Relaxed structures from a DFT study of interstitial H in amorphous In-Ga-Zn oxide (In:Ga:Zn = 3:2:1)

They can include metastable forms and reference structures, such as a clean host or a free molecule. Learned potentials proposed many of the starting structures, and made any amorphous part.

A periodic cell (Ga24HIn36O102Zn12, charge +1), relaxed in HSE06:
175
Lattice="13.0751 0 0 0 13.0751 0 0 0 13.0751" pbc="T T T"
O 6.418 2.948 0.133
O 11.668 0.391 0.388
In 7.715 7.351 0.377
In 8.154 1.954 0.638
In 12.19 2.368 0.674
O 1.084 1.214 0.815
O 4.199 6.083 0.825
Zn 12.59 7.412 0.772
Zn 2.18 2.934 0.932
In 9.405 4.758 0.88
O 6.016 8.593 0.862
O 1.035 11.614 0.878
In 7.075 12.159 1.045
O 7.4 5.459 1.145
O 0.376 3.862 1.22
O 10.72 11.12 1.228
In 5.568 4.444 1.326
O 3.196 9.089 1.295
O 3.489 13.037 1.533
Ga 4.494 7.745 1.577
In 12.615 10.314 1.575
O 9.029 0.466 1.817
O 11.138 8.373 1.848
Ga 9.641 9.645 1.868
O 6.537 0.825 2.056
O 3.911 3.178 2.084
Ga 1.683 12.97 2.135
O 7.994 10.748 2.185
Zn 4.665 1.281 2.27
O 0.585 6.85 2.303
O 8.496 8.075 2.312
O 10.874 5.087 2.418
In 10.923 12.958 2.393
O 8.6 3.216 2.476
Ga 3.358 10.322 2.728
O 11.718 2.026 2.877
In 13.065 4.958 2.866
In 6.755 9.138 2.983
O 5.16 10.649 2.958
O 12.853 12.609 3.103
In 10.207 6.986 3.232
O 5.359 7.572 3.24
Zn 10.359 3.403 3.4
O 2.305 11.645 3.44
O 1.668 1.293 3.506
O 5.646 4.697 3.48
In 8.102 1.059 3.593
O 13.052 9.76 3.571
O 1.819 4.387 3.707
Zn 7.623 4.444 3.725
Ga 3.648 4.17 3.837
O 10.001 9.989 3.754
In 1.135 7.955 3.861
O 2.907 9.02 3.988
Ga 12.964 1.32 4.108
Zn 8.626 11.293 4.159
O 4.677 0.614 4.3
O 8.884 5.801 4.306
O 9.879 12.909 4.283
Ga 5.397 6.308 4.607
Ga 11.461 9.446 4.635
In 5.501 11.721 4.672
Ga 2.955 1.176 4.761
O 11.533 7.641 4.807
In 0.662 11.505 4.779
O 7.422 2.576 4.859
O 7.196 9.963 4.874
O 12.339 4.97 4.981
O 3.744 5.697 5.043
O 7.29 12.688 4.956
O 3.682 2.847 5.195
O 10.271 2.785 5.235
Zn 1.327 4.216 5.507
O 12.678 0.127 5.629
O 0.21 2.553 5.595
In 5.565 2.037 5.735
Ga 3.049 9.489 5.748
O 1.328 7.382 5.773
Ga 11.73 3.534 6.034
O 6.566 6.22 5.977
O 11.922 10.63 5.965
O 4.264 10.937 6.115
O 2.301 0.281 6.2
In 10.755 12.54 6.167
Ga 8.686 2.701 6.264
In 8.656 6.361 6.302
O 1.541 10.352 6.293
In 12.56 6.554 6.451
Ga 8.067 9.749 6.508
O 4.038 8.267 6.639
O 9.103 8.334 6.773
O 8.645 4.342 6.946
O 9.182 11.259 6.852
Zn 0.703 1.123 6.981
In 2.957 6.442 6.987
O 5.588 0.315 7.149
O 8.916 1.101 7.117
O 1.169 5.11 7.189
In 7.514 12.556 7.225
O 6.215 3.004 7.402
O 10.595 6.286 7.496
In 3.57 12.433 7.541
Zn 6.29 5.006 7.619
O 6.799 10.523 7.614
In 0.042 10.026 7.704
O 11.645 3.757 7.821
In 5.038 9.558 7.902
O 4.412 5.364 8.086
O 12.792 7.938 8.063
O 11.061 12.949 8.227
In 10.568 8.087 8.54
In 9.732 4.618 8.691
O 7.724 5.954 8.733
O 0.54 1.736 8.762
In 0.44 3.898 8.801
O 3.602 10.78 8.837
O 0.855 11.693 8.815
O 3.591 0.847 8.943
In 5.5 1.718 8.882
O 11.378 10.024 8.886
Zn 9.936 11.304 8.917
Ga 9.701 1.038 8.994
O 2.608 7.355 8.964
O 5.607 8.071 9.235
O 8.418 12.664 9.273
O 9.352 2.719 9.514
O 2.379 3.638 9.594
Ga 3.974 4.523 9.636
O 8.796 8.542 9.585
Ga 7.298 7.412 9.692
In 12.618 0.11 9.763
In 0.771 7.288 9.946
Ga 2.104 10.889 9.936
Ga 4.055 7.48 10.073
O 5.203 3.304 10.16
O 0.211 5.337 10.284
In 2.392 1.753 10.353
O 1.005 9.395 10.378
O 6.131 0.708 10.601
O 10.751 0.798 10.65
O 10.307 4.937 10.606
O 11.505 7.79 10.614
Ga 7.37 12.515 10.831
O 4.178 5.852 10.949
In 12.034 9.797 11.039
O 7.13 10.684 11.001
O 9.959 10.762 10.971
Zn 10.581 2.957 11.097
Ga 8.576 9.525 11.137
O 1.088 0.42 11.158
O 7.157 8.014 11.507
O 3.978 8.704 11.465
Ga 10.936 6.296 11.562
O 12.343 11.758 11.556
O 2.68 11.136 11.67
Zn 5.421 2.243 11.753
O 12.472 3.05 11.77
O 3.644 1.51 12.044
O 1.78 7.148 12.024
Ga 0.343 4.615 12.076
In 5.654 9.638 12.077
In 10.357 12.448 12.187
Ga 3.035 5.879 12.42
In 2.099 9.194 12.45
O 8.243 12.996 12.447
O 2.158 4.287 12.486
In 3.725 12.635 12.619
Ga 0.359 12.87 12.73
O 12.245 5.879 12.777
O 9.592 6.516 12.865
H 9.796 8.399 12.92
O 5.488 11.554 12.945
O 9.153 9.131 12.966
O 13.072 9.147 12.987
O 9.907 2.954 13.062

A periodic cell (Ga24HIn36O102Zn12, charge +1), relaxed in r2SCAN:
175
Lattice="13.0751 0 0 0 13.0751 0 0 0 13.0751" pbc="T T T"
O 6.462 2.995 0.09
In 7.784 7.402 0.337
O 11.684 0.362 0.398
In 8.15 1.902 0.577
In 12.209 2.354 0.644
Zn 12.576 7.418 0.728
O 1.098 1.174 0.803
Zn 2.28 2.831 0.758
O 4.173 6.078 0.833
In 9.362 4.714 0.857
O 6.011 8.591 0.884
O 1.043 11.57 0.911
O 0.449 3.846 1.121
In 7.096 12.102 1.06
O 7.403 5.516 1.207
In 5.585 4.464 1.316
O 3.188 9.092 1.303
O 10.711 11.097 1.284
O 3.513 12.998 1.531
Ga 4.494 7.741 1.575
Ga 9.582 9.579 1.571
In 12.612 10.274 1.617
O 9.036 0.442 1.803
O 11.151 8.428 1.847
O 6.535 0.821 2.014
O 3.932 3.158 2.046
Ga 1.698 12.957 2.142
Zn 4.667 1.277 2.255
O 0.55 6.845 2.269
O 8.049 10.759 2.271
O 10.903 5.04 2.367
O 8.555 8.099 2.382
In 10.942 12.973 2.395
O 8.59 3.193 2.469
Ga 3.376 10.351 2.712
In 0.011 4.907 2.796
O 11.74 2.047 2.86
O 5.187 10.681 2.948
In 6.749 9.136 2.973
O 12.871 12.606 3.129
In 10.269 6.936 3.17
O 5.352 7.571 3.251
Zn 10.357 3.413 3.394
O 1.674 1.314 3.482
O 5.635 4.687 3.488
O 2.34 11.668 3.473
In 8.089 1.108 3.557
O 0.007 9.75 3.628
O 1.833 4.407 3.679
Zn 7.621 4.464 3.713
Ga 3.661 4.166 3.803
In 1.209 7.904 3.82
O 2.939 9.031 3.97
O 9.954 9.874 4.024
Ga 12.974 1.334 4.106
Zn 8.575 11.378 4.126
O 4.672 0.647 4.283
O 8.94 5.762 4.286
H 9.335 9.181 4.3
O 9.883 12.868 4.275
Ga 5.391 6.312 4.616
In 5.479 11.756 4.685
Ga 2.946 1.197 4.755
O 11.531 7.597 4.816
Ga 11.593 9.397 4.755
In 0.703 11.547 4.838
O 7.419 2.607 4.859
O 12.349 4.964 4.942
O 7.268 9.959 4.876
O 3.728 5.705 5.028
O 7.273 12.74 4.968
O 10.291 2.751 5.21
O 3.654 2.873 5.207
Zn 1.361 4.224 5.485
O 12.651 0.165 5.648
O 0.247 2.568 5.589
In 5.558 2.058 5.744
Ga 3.046 9.458 5.745
O 1.351 7.441 5.776
Ga 11.743 3.537 6.006
O 6.593 6.198 5.957
O 11.968 10.655 6.017
O 4.262 10.925 6.12
O 2.254 0.262 6.163
Ga 8.707 2.691 6.25
In 10.732 12.578 6.199
In 8.688 6.36 6.284
O 1.592 10.379 6.348
In 12.586 6.536 6.447
O 4.078 8.243 6.604
Ga 8.077 9.774 6.555
O 9.146 8.36 6.726
O 8.647 4.331 6.929
O 9.19 11.275 6.915
Zn 0.686 1.145 6.994
In 2.974 6.438 6.986
O 5.54 0.309 7.148
O 8.962 1.085 7.094
O 1.168 5.121 7.164
In 7.495 12.582 7.245
O 6.235 2.984 7.435
O 10.602 6.282 7.487
In 3.488 12.405 7.549
Zn 6.33 4.987 7.605
O 6.795 10.549 7.622
O 11.634 3.745 7.798
In 0.089 10.027 7.766
In 5.036 9.564 7.893
O 4.454 5.355 8.061
O 12.8 7.93 8.059
O 11.059 12.946 8.271
In 10.58 8.087 8.551
In 9.727 4.627 8.691
O 7.757 5.965 8.691
O 0.535 1.747 8.773
In 0.427 3.908 8.793
O 0.908 11.744 8.805
In 5.46 1.682 8.9
O 11.39 10.034 8.904
O 3.61 10.768 8.863
Zn 9.922 11.301 8.938
O 3.543 0.815 8.981
Ga 9.696 1.046 9.019
O 2.612 7.354 8.954
O 5.609 8.047 9.181
O 8.379 12.71 9.293
O 9.325 2.73 9.52
O 2.402 3.647 9.508
Ga 3.993 4.536 9.617
O 8.805 8.542 9.612
Ga 7.299 7.403 9.681
In 12.622 0.116 9.78
In 0.77 7.289 9.96
Ga 2.119 10.918 9.962
Ga 4.069 7.494 10.059
O 5.186 3.287 10.172
O 0.225 5.328 10.29
In 2.366 1.803 10.374
O 1.004 9.421 10.357
O 10.324 4.936 10.61
O 11.541 7.768 10.607
O 6.012 0.661 10.673
O 10.748 0.829 10.676
Ga 7.301 12.488 10.832
O 4.199 5.862 10.934
O 7.078 10.655 10.862
O 9.957 10.774 10.97
Zn 10.599 2.963 11.084
In 12.015 9.786 11.062
O 1.113 0.408 11.168
Ga 8.564 9.541 11.175
O 3.966 8.716 11.449
O 7.064 7.924 11.47
Ga 10.921 6.309 11.585
O 12.35 11.758 11.555
O 12.503 3.026 11.723
O 2.677 11.167 11.698
Zn 5.388 2.274 11.786
O 1.77 7.146 12.037
O 3.583 1.608 12.15
Ga 0.36 4.599 12.088
In 5.689 9.602 12.062
In 10.346 12.458 12.188
O 2.208 4.257 12.39
Ga 3.044 5.879 12.399
O 8.22 12.981 12.432
In 2.105 9.207 12.459
In 3.783 12.669 12.591
Ga 0.387 12.82 12.735
O 12.249 5.862 12.78
O 9.605 6.481 12.894
O 5.522 11.54 12.921
O 9.93 2.911 13.044
O 13.065 9.149 12.977
O 8.75 9.309 12.999

A periodic cell (Ga24HIn36O102Zn12, charge +1), relaxed in HSE06:
175
Lattice="13.0751 0 0 0 13.0751 0 0 0 13.0751" pbc="T T T"
O 6.432 2.969 0.126
In 7.788 7.394 0.328
O 11.666 0.366 0.389
In 8.139 1.915 0.606
In 12.198 2.349 0.659
O 1.088 1.196 0.809
O 4.179 6.078 0.832
Zn 12.579 7.423 0.754
Zn 2.182 2.934 0.931
In 9.355 4.719 0.875
O 6.017 8.582 0.879
O 1.031 11.596 0.895
In 7.117 12.107 1.036
O 0.381 3.836 1.229
O 7.395 5.51 1.18
In 5.581 4.469 1.319
O 3.192 9.082 1.303
O 10.718 11.082 1.316
O 3.505 13.011 1.527
Ga 4.503 7.738 1.57
Ga 9.587 9.563 1.567
In 12.619 10.292 1.603
O 9.031 0.459 1.819
O 11.139 8.408 1.858
O 6.537 0.798 2.015
O 3.92 3.178 2.071
Ga 1.695 12.958 2.128
Zn 4.668 1.287 2.237
O 8.039 10.758 2.249
O 0.551 6.851 2.304
O 10.874 5.049 2.396
O 8.543 8.095 2.368
In 10.93 12.963 2.389
O 8.581 3.2 2.477
Ga 3.371 10.324 2.718
O 11.715 2.003 2.866
In 13.065 4.944 2.859
In 6.752 9.136 2.96
O 5.174 10.659 2.965
O 12.858 12.591 3.116
In 10.24 6.941 3.185
O 5.352 7.581 3.248
Zn 10.355 3.384 3.387
O 2.322 11.645 3.445
O 1.67 1.292 3.49
O 5.637 4.701 3.482
In 8.075 1.087 3.564
O 13.07 9.738 3.606
O 1.835 4.412 3.692
Zn 7.625 4.472 3.721
Ga 3.661 4.185 3.825
In 1.206 7.914 3.844
O 2.929 9.028 3.99
O 9.945 9.851 4.013
Ga 12.967 1.309 4.099
Zn 8.576 11.361 4.109
O 4.675 0.658 4.281
O 8.904 5.803 4.307
H 9.308 9.187 4.306
O 9.885 12.853 4.276
Ga 5.395 6.321 4.61
Ga 11.583 9.377 4.727
In 5.468 11.775 4.655
Ga 2.951 1.204 4.752
O 11.521 7.585 4.818
In 0.691 11.52 4.8
O 7.421 2.585 4.859
O 7.297 9.924 4.856
O 7.269 12.712 4.947
O 12.351 4.956 4.968
O 3.74 5.716 5.041
O 10.287 2.755 5.218
O 3.669 2.872 5.2
Zn 1.349 4.211 5.494
O 12.672 0.13 5.631
O 0.23 2.549 5.576
In 5.561 2.069 5.739
Ga 3.063 9.504 5.749
O 1.326 7.39 5.772
Ga 11.741 3.521 6.016
O 6.579 6.21 5.962
O 11.957 10.63 5.995
O 4.271 10.957 6.104
O 2.3 0.278 6.177
In 10.754 12.534 6.175
Ga 8.701 2.699 6.251
In 8.665 6.364 6.311
O 1.56 10.36 6.31
In 12.572 6.528 6.464
Ga 8.071 9.767 6.543
O 4.046 8.279 6.636
O 9.118 8.349 6.766
O 8.686 4.338 6.928
O 9.185 11.271 6.884
Zn 0.705 1.124 6.973
In 2.962 6.456 6.992
O 5.586 0.336 7.137
O 8.927 1.101 7.107
O 1.182 5.108 7.176
In 7.512 12.573 7.229
O 6.225 3.019 7.407
O 10.607 6.297 7.501
In 3.566 12.443 7.537
Zn 6.29 5.022 7.614
O 6.781 10.549 7.595
In 0.072 10.022 7.742
O 11.665 3.764 7.8
In 5.036 9.566 7.917
O 4.412 5.358 8.077
O 12.803 7.936 8.06
O 11.069 12.954 8.229
In 10.577 8.086 8.566
O 0.549 1.738 8.749
In 9.756 4.625 8.682
O 7.745 5.978 8.681
In 0.459 3.893 8.788
O 3.606 10.796 8.837
O 0.876 11.711 8.814
O 3.597 0.855 8.939
In 5.506 1.727 8.883
O 11.387 10.025 8.894
Zn 9.943 11.307 8.925
Ga 9.706 1.046 8.99
O 2.61 7.36 8.966
O 5.602 8.048 9.193
O 8.424 12.68 9.274
O 9.36 2.732 9.504
O 2.394 3.628 9.586
Ga 3.979 4.529 9.633
O 8.813 8.526 9.64
Ga 7.298 7.405 9.688
In 12.629 0.12 9.756
Ga 2.115 10.899 9.944
In 0.77 7.29 9.954
Ga 4.061 7.49 10.076
O 5.211 3.313 10.162
O 0.24 5.326 10.268
In 2.408 1.752 10.363
O 1.008 9.408 10.367
O 6.134 0.712 10.601
O 10.765 0.819 10.638
O 10.326 4.961 10.595
O 11.542 7.782 10.614
Ga 7.348 12.487 10.814
O 4.17 5.857 10.947
O 7.1 10.658 10.878
O 9.981 10.77 10.98
Zn 10.575 2.983 11.094
In 12.034 9.793 11.056
O 1.081 0.443 11.159
Ga 8.588 9.547 11.181
O 3.981 8.737 11.444
O 7.054 7.911 11.476
O 12.355 11.761 11.55
Ga 10.915 6.321 11.589
O 2.66 11.161 11.682
Zn 5.429 2.255 11.754
O 12.462 3.055 11.771
O 1.786 7.159 12.022
O 3.664 1.498 12.051
Ga 0.339 4.617 12.056
In 5.713 9.59 12.063
In 10.362 12.477 12.149
Ga 3.028 5.877 12.417
In 2.112 9.203 12.449
O 8.243 12.975 12.431
O 2.15 4.284 12.482
In 3.781 12.618 12.612
Ga 0.378 12.845 12.726
O 12.262 5.887 12.766
O 9.598 6.461 12.892
O 5.535 11.524 12.924
O 0.006 9.155 12.991
O 8.767 9.284 12.994
O 9.887 2.924 13.05

A periodic cell (Ga24HIn36O102Zn12, charge +1), relaxed in r2SCAN:
175
Lattice="13.0751 0 0 0 13.0751 0 0 0 13.0751" pbc="T T T"
O 6.469 2.992 0.102
O 11.682 0.406 0.449
In 7.808 7.431 0.35
In 8.175 1.927 0.596
In 12.234 2.393 0.655
Zn 2.344 2.811 0.682
Zn 12.406 7.403 0.681
O 1.104 1.219 0.808
In 9.372 4.749 0.872
O 4.137 6.07 0.862
O 6.002 8.587 0.886
O 1.016 11.613 0.931
O 0.498 3.942 1.037
In 7.064 12.114 1.033
O 10.71 11.1 1.118
O 7.402 5.537 1.195
In 5.6 4.471 1.322
O 3.155 9.066 1.3
In 12.598 10.259 1.537
O 3.506 13.035 1.528
Ga 4.491 7.746 1.581
Ga 9.577 9.627 1.71
O 9.081 0.482 1.81
O 11.188 8.394 1.845
H 1.453 6.5 1.874
O 6.559 0.828 2.022
O 3.942 3.159 2.046
Ga 1.701 12.998 2.147
Zn 4.69 1.276 2.267
O 0.61 6.779 2.264
O 7.971 10.79 2.271
O 10.888 5.145 2.383
O 8.537 8.077 2.39
In 10.896 12.815 2.401
O 8.596 3.237 2.481
Ga 3.306 10.31 2.736
O 11.975 2.494 2.942
In 12.975 4.63 2.873
In 6.746 9.128 2.986
O 5.115 10.621 2.973
O 12.826 12.764 3.137
In 10.22 7.005 3.244
O 5.324 7.573 3.265
O 1.699 1.332 3.5
Zn 10.289 3.538 3.476
O 5.635 4.686 3.488
O 2.303 11.681 3.465
In 8.109 1.073 3.576
O 13.045 9.858 3.562
O 1.816 4.444 3.674
Zn 7.602 4.469 3.749
O 10.058 10.095 3.651
Ga 3.651 4.138 3.794
In 0.947 8.002 3.948
O 2.803 8.987 3.959
Ga 12.99 1.411 4.121
Zn 8.622 11.295 4.164
O 4.693 0.613 4.291
O 8.979 5.72 4.345
O 9.88 12.948 4.285
Ga 5.363 6.304 4.618
Ga 11.441 9.535 4.629
O 11.708 7.708 4.718
In 5.507 11.702 4.682
Ga 2.968 1.159 4.763
In 0.667 11.594 4.827
O 7.432 2.588 4.865
O 7.201 9.957 4.892
O 12.311 4.983 4.978
O 7.295 12.698 4.971
O 3.727 5.647 5.056
O 3.661 2.847 5.197
O 10.307 2.75 5.243
Zn 1.412 4.26 5.507
O 0.295 2.606 5.637
O 12.652 0.213 5.665
In 5.567 2.035 5.742
Ga 3.024 9.439 5.721
O 1.35 7.372 5.805
O 6.583 6.178 5.944
Ga 11.766 3.531 6.04
O 11.92 10.694 5.971
O 4.239 10.905 6.108
O 2.261 0.24 6.175
In 10.722 12.625 6.205
Ga 8.713 2.674 6.261
In 8.658 6.356 6.332
O 1.536 10.339 6.288
In 12.578 6.531 6.485
Ga 8.091 9.755 6.52
O 4.068 8.229 6.575
O 9.175 8.354 6.722
O 9.197 11.265 6.883
Zn 0.712 1.151 7.013
O 8.622 4.31 6.951
In 2.98 6.424 7.001
O 8.967 1.068 7.102
O 5.548 0.29 7.158
O 1.166 5.114 7.197
In 7.501 12.555 7.238
O 6.215 2.974 7.435
O 10.61 6.276 7.482
Zn 6.333 4.973 7.6
O 6.813 10.52 7.618
In 3.511 12.395 7.554
In 0.045 10.041 7.715
O 11.636 3.729 7.83
In 5.039 9.553 7.856
O 4.473 5.369 8.077
O 12.795 7.943 8.066
O 11.059 12.94 8.287
In 10.575 8.088 8.552
In 9.736 4.596 8.684
O 7.772 6.006 8.657
O 0.545 1.734 8.797
In 0.435 3.893 8.816
O 3.602 10.741 8.846
O 0.891 11.718 8.806
In 5.466 1.668 8.906
O 11.386 10.039 8.895
Zn 9.909 11.289 8.942
O 3.553 0.79 8.999
Ga 9.699 1.027 9.043
O 2.62 7.35 8.961
O 5.623 8.06 9.169
O 8.383 12.69 9.293
O 9.319 2.71 9.535
O 2.431 3.628 9.475
Ga 4.014 4.522 9.619
O 8.824 8.56 9.634
Ga 7.316 7.433 9.678
In 12.624 0.103 9.797
In 0.77 7.286 9.955
Ga 4.093 7.489 10.043
Ga 2.115 10.893 9.95
O 5.205 3.276 10.178
O 0.251 5.325 10.297
In 2.37 1.8 10.374
O 1.011 9.399 10.38
O 10.337 4.912 10.589
O 11.548 7.765 10.593
O 6.027 0.658 10.678
O 10.749 0.814 10.703
Ga 7.316 12.488 10.842
O 4.248 5.86 10.922
O 7.101 10.659 10.902
In 12.016 9.793 11.048
O 9.972 10.771 10.976
Zn 10.61 2.948 11.096
O 1.126 0.403 11.184
Ga 8.586 9.538 11.23
O 3.978 8.692 11.448
Ga 10.911 6.298 11.546
O 7.083 7.942 11.475
O 12.358 11.762 11.581
O 12.522 3.022 11.715
O 2.674 11.144 11.69
Zn 5.407 2.261 11.793
Ga 0.388 4.597 12.102
O 1.781 7.104 12.072
In 5.689 9.602 12.065
O 3.588 1.611 12.157
In 10.353 12.44 12.231
O 2.264 4.229 12.324
Ga 3.087 5.858 12.368
In 2.114 9.175 12.439
O 8.223 12.994 12.446
In 3.746 12.661 12.591
O 12.232 5.851 12.747
Ga 0.368 12.859 12.753
O 9.602 6.485 12.853
O 5.485 11.54 12.916
O 13.07 9.105 12.955
O 9.951 2.946 13.061
O 8.78 9.322 13.061

A periodic cell (Ga24HIn36O102Zn12, charge +1), relaxed in HSE06:
175
Lattice="13.0751 0 0 0 13.0751 0 0 0 13.0751" pbc="T T T"
O 6.434 2.958 0.145
In 7.812 7.43 0.333
O 11.674 0.415 0.44
In 8.164 1.946 0.634
In 12.227 2.394 0.664
Zn 12.42 7.412 0.695
O 1.1 1.238 0.818
Zn 2.269 2.894 0.8
In 9.359 4.762 0.889
O 4.144 6.073 0.856
O 6.006 8.587 0.876
O 1 11.639 0.927
In 7.057 12.103 1.014
O 0.455 3.952 1.077
O 7.382 5.54 1.137
O 10.712 11.105 1.148
In 5.598 4.478 1.322
O 3.158 9.059 1.3
In 12.598 10.275 1.522
O 3.502 13.044 1.523
Ga 4.5 7.747 1.57
Ga 9.579 9.614 1.706
O 11.179 8.389 1.847
O 9.11 0.556 1.851
H 1.455 6.499 1.92
O 6.572 0.794 2.032
O 3.935 3.172 2.063
Ga 1.704 13.001 2.14
Zn 4.698 1.276 2.259
O 0.613 6.781 2.298
O 7.964 10.795 2.255
O 10.874 5.151 2.407
O 8.523 8.07 2.369
In 10.896 12.828 2.396
O 8.587 3.29 2.474
Ga 3.301 10.287 2.742
O 11.973 2.478 2.946
In 12.954 4.645 2.901
In 6.752 9.124 2.973
O 5.105 10.602 2.983
O 12.813 12.764 3.133
In 10.205 7.016 3.249
O 5.325 7.579 3.257
O 2.284 11.66 3.443
O 1.704 1.305 3.516
Zn 10.287 3.494 3.457
O 5.643 4.696 3.475
O 13.029 9.852 3.541
In 8.097 1.027 3.6
O 1.806 4.42 3.674
O 10.025 10.03 3.658
Ga 3.644 4.14 3.806
Zn 7.611 4.491 3.762
In 0.935 8.013 3.97
O 2.787 8.987 3.976
Ga 12.996 1.399 4.122
Zn 8.623 11.267 4.158
O 4.706 0.601 4.296
O 9.886 12.907 4.289
O 8.952 5.779 4.363
Ga 5.36 6.301 4.6
Ga 11.434 9.521 4.612
O 11.708 7.703 4.716
In 5.51 11.69 4.669
Ga 2.985 1.154 4.766
In 0.653 11.575 4.795
O 7.444 2.558 4.86
O 7.195 9.938 4.879
O 12.322 4.974 4.998
O 3.725 5.652 5.047
O 7.292 12.669 4.971
O 10.306 2.746 5.245
O 3.695 2.835 5.182
Zn 1.38 4.265 5.506
O 0.282 2.589 5.634
O 12.671 0.183 5.655
In 5.582 2.03 5.737
Ga 3.026 9.475 5.724
O 1.329 7.327 5.796
O 6.567 6.168 5.933
Ga 11.762 3.519 6.043
O 11.908 10.676 5.954
O 4.242 10.924 6.102
O 2.308 0.259 6.198
In 10.739 12.59 6.194
Ga 8.713 2.675 6.263
O 1.502 10.324 6.257
In 8.633 6.359 6.357
In 12.569 6.526 6.499
Ga 8.076 9.75 6.511
O 4.032 8.257 6.603
O 9.135 8.344 6.757
O 8.667 4.312 6.947
O 9.19 11.257 6.864
Zn 0.73 1.133 7.001
In 2.968 6.436 7.001
O 8.949 1.073 7.11
O 5.59 0.31 7.161
O 1.178 5.106 7.206
In 7.517 12.546 7.236
O 6.219 2.992 7.41
O 10.614 6.293 7.491
Zn 6.296 4.995 7.6
O 6.793 10.522 7.597
In 3.581 12.428 7.551
In 0.03 10.039 7.699
O 11.668 3.752 7.826
In 5.029 9.556 7.872
O 4.433 5.362 8.079
O 12.797 7.949 8.064
O 11.068 12.943 8.26
O 7.753 6.022 8.634
In 10.571 8.087 8.563
In 9.774 4.594 8.67
O 0.553 1.727 8.784
In 0.465 3.884 8.812
O 3.593 10.765 8.827
O 0.856 11.69 8.822
In 5.508 1.706 8.898
O 11.382 10.028 8.886
Zn 9.926 11.291 8.94
O 3.605 0.818 8.977
Ga 9.711 1.023 9.027
O 2.615 7.35 8.967
O 5.612 8.064 9.174
O 8.416 12.669 9.285
O 9.364 2.711 9.516
O 2.428 3.609 9.533
Ga 4.003 4.518 9.627
Ga 7.313 7.44 9.672
O 8.83 8.55 9.652
In 12.625 0.108 9.787
In 0.769 7.282 9.95
Ga 2.106 10.878 9.938
Ga 4.082 7.491 10.052
O 5.227 3.301 10.169
O 0.263 5.32 10.284
In 2.401 1.758 10.364
O 1.013 9.385 10.385
O 6.133 0.707 10.629
O 10.322 4.942 10.575
O 11.548 7.777 10.597
O 10.756 0.793 10.683
Ga 7.359 12.493 10.841
O 4.226 5.861 10.924
O 7.121 10.668 10.92
In 12.034 9.797 11.037
O 9.993 10.763 10.986
Zn 10.582 2.97 11.11
O 1.092 0.438 11.182
Ga 8.601 9.542 11.232
O 3.987 8.719 11.435
Ga 10.907 6.309 11.55
O 7.079 7.942 11.469
O 12.361 11.758 11.585
O 2.649 11.145 11.681
Zn 5.43 2.251 11.77
O 12.481 3.048 11.752
O 3.64 1.53 12.081
Ga 0.373 4.606 12.09
O 1.799 7.12 12.054
In 5.706 9.595 12.059
In 10.369 12.442 12.215
O 2.232 4.248 12.381
Ga 3.079 5.859 12.376
In 2.121 9.173 12.431
O 8.242 12.979 12.47
In 3.736 12.629 12.606
O 12.249 5.88 12.73
Ga 0.36 12.879 12.75
O 9.606 6.477 12.861
O 5.483 11.528 12.909
O 0.012 9.115 12.966
O 9.909 2.965 13.065
O 8.791 9.31 13.056
